Relaxed crystal structures

LuHCl (R-3m), relaxed in vdW-DF3-opt2:
{"group": "R-3m", "cell": {"a": 3.615, "c": 26.752}, "sites": [["Lu", "6c", 0, 0, 0.1178], ["H", "6c", 0, 0, 0.1969], ["Cl", "6c", 0, 0, 0.3885]]}

LaHBr (R-3m), relaxed in vdW-DF3-opt2:
{"group": "R-3m", "cell": {"a": 4.1, "c": 29.428}, "sites": [["La", "6c", 0, 0, 0.116], ["H", "6c", 0, 0, 0.1973], ["Br", "6c", 0, 0, 0.3845]]}

ScHCl (R-3m), relaxed in vdW-DF3-opt2:
{"group": "R-3m", "cell": {"a": 3.467, "c": 26.145}, "sites": [["Sc", "6c", 0, 0, 0.1187], ["H", "6c", 0, 0, 0.1951], ["Cl", "6c", 0, 0, 0.3905]]}

Cs2O (R-3m), relaxed in vdW-DF3-opt2:
{"group": "R-3m", "cell": {"a": 4.123, "c": 19.749}, "sites": [["Cs", "6c", 0, 0, 0.256], ["O", "3a", 0, 0, 0]]}

CsNaO (R-3m), relaxed in vdW-DF3-opt2:
{"group": "R-3m", "cell": {"a": 3.985, "c": 30.175}, "sites": [["O", "6c", 0, 0, 0.1141], ["Na", "6c", 0, 0, 0.1925], ["Cs", "6c", 0, 0, 0.395]]}

Cs2O (R-3m), relaxed in vdW-DF3-opt2:
{"group": "R-3m", "cell": {"a": 4.112, "c": 40.039}, "sites": [["O", "6c", 0, 0, 0.0843], ["Cs", "6c", 0, 0, 0.2107], ["Cs", "6c", 0, 0, 0.3793]]}

Rb2O (R-3m), relaxed in vdW-DF3-opt2:
{"group": "R-3m", "cell": {"a": 4.262, "c": 32.176}, "sites": [["O", "6c", 0, 0, 0.089], ["Rb", "6c", 0, 0, 0.2065], ["Rb", "6c", 0, 0, 0.3825]]}

Ba2N (R-3m), relaxed in vdW-DF3-opt2:
{"group": "R-3m", "cell": {"a": 3.948, "c": 44.767}, "sites": [["N", "6c", 0, 0, 0.0833], ["Ba", "6c", 0, 0, 0.2168], ["Ba", "6c", 0, 0, 0.383]]}

RbKO (R-3m), relaxed in vdW-DF3-opt2:
{"group": "R-3m", "cell": {"a": 4.303, "c": 28.689}, "sites": [["O", "6c", 0, 0, 0.0996], ["K", "6c", 0, 0, 0.1998], ["Rb", "6c", 0, 0, 0.3886]]}

CsRbO (R-3m), relaxed in vdW-DF3-opt2:
{"group": "R-3m", "cell": {"a": 4.224, "c": 35.171}, "sites": [["O", "6c", 0, 0, 0.094], ["Rb", "6c", 0, 0, 0.204], ["Cs", "6c", 0, 0, 0.3848]]}

K2O (R-3m), relaxed in vdW-DF3-opt2:
{"group": "R-3m", "cell": {"a": 4.23, "c": 27.01}, "sites": [["O", "6c", 0, 0, 0.0932], ["K", "6c", 0, 0, 0.2029], ["K", "6c", 0, 0, 0.3857]]}

Rb2O (R-3m), relaxed in r2SCAN+rVV10:
{"group": "R-3m", "cell": {"a": 4.343, "c": 29.805}, "sites": [["O", "6c", 0, 0, 0.0898], ["Rb", "6c", 0, 0, 0.205], ["Rb", "6c", 0, 0, 0.3822]]}
